Relaxed structures: I4/mmm NbGa3(001) on Pnma NaMgF3(010)

2 cells of NbGa3(001) on 1 of NaMgF3(010), with [1-10] along [001]; the film is strained by +1.8% and −1.4% in the plane and +0.0% along its normal. The learned potential PET-MAD placed the film on the substrate, for up to three pairs of terminations. DFT then relaxed up to 6 Å on each side of the interface, with the rest of the substrate held and the rest of the film rigid, and the same atoms of each slab alone.

The interface (30 F, 18 Ga, 10 Mg, 10 Na and 6 Nb atoms), relaxed in r2SCAN+rVV10:
74
Lattice="5.2688 0 0 0 5.4421 0 0 0 44.8" pbc="T T F"
F 3.044 2.548 7.026
F 4.857 5.267 7.027
Na 2.703 0.33 7.202
Na 5.2 3.05 7.198
F 1.023 1.641 8.57
F 1.608 4.364 8.572
Mg 0.01 0.006 8.926
Mg 2.622 2.728 8.925
F 3.666 1.087 9.304
F 4.236 3.808 9.306
F 0.498 0.169 10.836
F 2.134 2.887 10.836
Na 5.188 2.422 10.854
Na 2.712 5.144 10.852
F 3.683 1.101 12.359
F 4.22 3.822 12.359
Mg 0 0 12.739
Mg 2.634 2.721 12.739
F 1.048 1.62 13.12
F 1.586 4.341 13.12
Na 2.56 0.296 14.628
F 3.143 2.548 14.628
Na 0.074 3.017 14.628
F 4.76 5.269 14.628
F 1.048 1.62 16.135
F 1.586 4.341 16.135
Mg 0 0 16.516
Mg 2.634 2.721 16.516
F 3.683 1.101 16.896
F 4.22 3.822 16.896
F 0.509 0.173 18.404
Na 5.195 2.425 18.404
F 2.125 2.894 18.404
Na 2.708 5.146 18.404
F 3.666 1.089 19.921
F 4.218 3.818 19.961
Mg 0.009 0.007 20.3
Mg 2.615 2.709 20.303
F 1.002 1.662 20.628
F 1.599 4.354 20.726
F 3.049 2.511 22.207
Na 5.268 2.932 22.244
F 4.856 5.377 22.206
Na 2.602 0.212 22.269
F 1.175 1.473 23.676
Mg 5.237 0.025 24.149
Mg 2.623 2.692 24.146
F 4.069 3.936 24.091
F 1.42 4.195 24.269
F 3.799 1.224 24.596
Ga 3.942 4.03 26.625
Ga 1.269 1.346 26.669
Nb 3.906 1.309 26.942
Nb 1.307 4.064 26.947
Ga 2.612 2.687 29.019
Ga 5.246 2.688 29.017
Ga 2.611 5.406 29.023
Ga 5.245 5.409 29.019
Ga 3.928 1.325 31.193
Ga 1.294 4.047 31.195
Nb 1.293 1.326 31.26
Nb 3.929 4.046 31.262
Ga 2.614 2.687 33.434
Ga 5.246 2.687 33.436
Ga 2.611 5.408 33.436
Ga 5.248 5.408 33.434
Nb 3.927 1.325 35.535
Nb 1.293 4.046 35.535
Ga 1.293 1.327 35.687
Ga 3.928 4.048 35.687
Ga 5.244 2.684 37.84
Ga 2.61 5.405 37.84
Ga 2.608 2.692 37.855
Ga 5.242 5.413 37.855

The strained slab of I4/mmm NbGa3(001) alone (18 Ga and 6 Nb atoms), relaxed in r2SCAN+rVV10:
24
Lattice="5.2688 0 0 0 5.4421 0 0 0 25.6" pbc="T T F"
Ga 1.302 1.325 7.146
Ga 3.936 4.046 7.139
Nb 3.936 1.325 7.616
Nb 1.301 4.046 7.616
Ga 2.62 2.687 9.66
Ga 5.254 2.685 9.659
Ga 2.619 5.408 9.659
Ga 5.253 5.406 9.66
Ga 3.936 1.326 11.802
Ga 1.301 4.047 11.802
Nb 1.301 1.326 11.924
Nb 3.936 4.047 11.923
Ga 2.62 2.687 14.085
Ga 5.252 2.687 14.087
Ga 2.618 5.409 14.087
Ga 5.255 5.408 14.085
Nb 3.934 1.325 16.186
Nb 1.299 4.046 16.186
Ga 1.3 1.327 16.337
Ga 3.934 4.048 16.337
Ga 2.614 2.692 18.506
Ga 5.251 2.684 18.491
Ga 2.616 5.405 18.491
Ga 5.249 5.413 18.506

The interface (30 F, 18 Ga, 10 Mg, 10 Na and 6 Nb atoms), relaxed in r2SCAN+rVV10:
74
Lattice="5.2688 0 0 0 5.4421 0 0 0 44.8" pbc="T T F"
F 3.749 1.197 6.972
F 4.151 3.922 6.961
Mg 5.191 0.027 7.428
Mg 2.713 2.751 7.429
F 1.153 1.542 7.661
F 1.48 4.262 7.66
Na 2.526 0.273 9.222
Na 0.113 2.989 9.221
F 3.151 2.574 9.305
F 4.751 5.287 9.305
F 1.056 1.612 10.786
F 1.578 4.332 10.786
Mg 2.636 2.719 11.201
Mg 5.268 5.439 11.201
F 3.689 1.108 11.587
F 4.214 3.83 11.592
F 0.509 0.173 13.096
Na 5.195 2.425 13.096
F 2.125 2.894 13.096
Na 2.708 5.146 13.096
F 3.683 1.101 14.603
F 4.22 3.822 14.603
Mg 0 0 14.984
Mg 2.634 2.721 14.984
F 1.048 1.62 15.365
F 1.586 4.341 15.365
Na 2.56 0.296 16.872
F 3.143 2.548 16.872
Na 0.074 3.017 16.872
F 4.76 5.269 16.872
F 1.048 1.62 18.38
F 1.586 4.341 18.38
Mg 0 0 18.761
Mg 2.634 2.721 18.761
F 3.683 1.101 19.141
F 4.22 3.822 19.141
F 0.478 0.16 20.662
Na 5.203 2.432 20.666
F 2.157 2.882 20.662
Na 2.7 5.153 20.666
F 3.672 1.092 22.232
F 4.231 3.813 22.233
Mg 0.018 0.01 22.585
Mg 2.617 2.731 22.585
F 1.017 1.653 22.859
F 1.617 4.374 22.86
Na 2.689 0.31 24.245
Na 5.215 3.031 24.246
F 2.982 2.539 24.512
F 4.921 5.261 24.512
Ga 0.046 2.451 26.893
Ga 2.59 5.171 26.893
Nb 2.676 2.468 27.009
Nb 5.228 5.189 27.009
Ga 1.318 1.098 29.11
Ga 3.951 1.099 29.117
Ga 1.317 3.819 29.11
Ga 3.953 3.82 29.117
Nb 0.002 2.459 31.343
Ga 2.636 2.459 31.301
Nb 2.633 5.18 31.343
Ga 5.268 5.18 31.301
Ga 1.317 1.099 33.526
Ga 3.954 1.099 33.524
Ga 1.32 3.82 33.524
Ga 3.951 3.82 33.526
Nb 2.633 2.458 35.625
Nb 5.267 5.179 35.625
Ga 5.268 2.46 35.776
Ga 2.634 5.181 35.776
Ga 1.316 1.096 37.93
Ga 3.948 1.104 37.945
Ga 1.313 3.825 37.945
Ga 3.95 3.817 37.93

The interface (30 F, 18 Ga, 10 Mg, 10 Na and 6 Nb atoms), relaxed in r2SCAN+rVV10:
74
Lattice="5.2688 0 0 0 5.4421 0 0 0 44.8" pbc="T T F"
F 3.749 1.197 6.569
F 4.151 3.922 6.558
Mg 5.191 0.027 7.026
Mg 2.713 2.751 7.026
F 1.153 1.542 7.259
F 1.48 4.262 7.257
Na 2.526 0.273 8.819
Na 0.113 2.989 8.818
F 3.151 2.574 8.902
F 4.751 5.287 8.902
F 1.056 1.612 10.384
F 1.578 4.332 10.383
Mg 2.636 2.719 10.798
Mg 5.268 5.439 10.798
F 3.689 1.108 11.184
F 4.214 3.83 11.19
F 0.509 0.173 12.694
Na 5.195 2.425 12.694
F 2.125 2.894 12.694
Na 2.708 5.146 12.694
F 3.683 1.101 14.201
F 4.22 3.822 14.201
Mg 0 0 14.582
Mg 2.634 2.721 14.582
F 1.048 1.62 14.962
F 1.586 4.341 14.962
Na 2.56 0.296 16.47
F 3.143 2.548 16.47
Na 0.074 3.017 16.47
F 4.76 5.269 16.47
F 1.048 1.62 17.977
F 1.586 4.341 17.977
Mg 0 0 18.358
Mg 2.634 2.721 18.358
F 3.683 1.101 18.739
F 4.22 3.822 18.739
F 0.502 0.165 20.263
Na 5.199 2.421 20.252
F 2.14 2.886 20.265
Na 2.713 5.143 20.256
F 3.675 1.08 21.79
F 4.245 3.801 21.789
Mg 2.638 2.72 22.177
Mg 0.013 5.441 22.177
F 1.037 1.633 22.53
F 1.615 4.355 22.529
Na 2.684 0.309 23.922
Na 5.246 3.031 23.922
F 3.085 2.534 24.071
F 4.841 5.252 24.074
Ga 1.427 1.533 26.915
Ga 4.066 1.544 26.915
Ga 1.44 4.256 26.913
Ga 4.073 4.267 26.912
Nb 0.112 0.165 29.142
Ga 2.746 0.165 29.075
Ga 0.117 2.887 29.074
Nb 2.75 2.886 29.138
Ga 1.434 1.529 31.325
Ga 4.069 1.528 31.326
Ga 1.434 4.25 31.325
Ga 4.068 4.249 31.326
Nb 2.751 0.167 33.464
Nb 0.116 2.888 33.464
Ga 0.116 0.168 33.601
Ga 2.75 2.889 33.601
Ga 1.435 1.528 35.716
Ga 4.071 1.53 35.714
Ga 4.07 4.249 35.716
Ga 1.436 4.252 35.714
Nb 0.117 0.167 37.747
Nb 2.751 2.888 37.747
Ga 2.754 0.161 38.247
Ga 0.119 2.882 38.247

The strained slab of I4/mmm NbGa3(001) alone (18 Ga and 6 Nb atoms), relaxed in r2SCAN+rVV10:
24
Lattice="5.2688 0 0 0 5.4421 0 0 0 25.6" pbc="T T F"
Ga 1.439 1.517 7.21
Ga 4.073 1.516 7.222
Ga 1.439 4.238 7.214
Ga 4.074 4.238 7.214
Ga 2.753 0.153 9.354
Ga 0.125 2.88 9.354
Nb 0.12 0.157 9.46
Nb 2.758 2.876 9.46
Ga 1.439 1.516 11.638
Ga 4.073 1.517 11.637
Ga 1.439 4.237 11.638
Ga 4.074 4.238 11.637
Nb 2.756 0.156 13.779
Nb 0.122 2.877 13.779
Ga 0.121 0.156 13.916
Ga 2.756 2.877 13.916
Ga 1.441 1.517 16.031
Ga 4.076 1.519 16.029
Ga 1.442 4.24 16.029
Ga 4.075 4.238 16.031
Nb 0.122 0.155 18.062
Nb 2.757 2.876 18.062
Ga 2.759 0.149 18.562
Ga 0.125 2.871 18.562
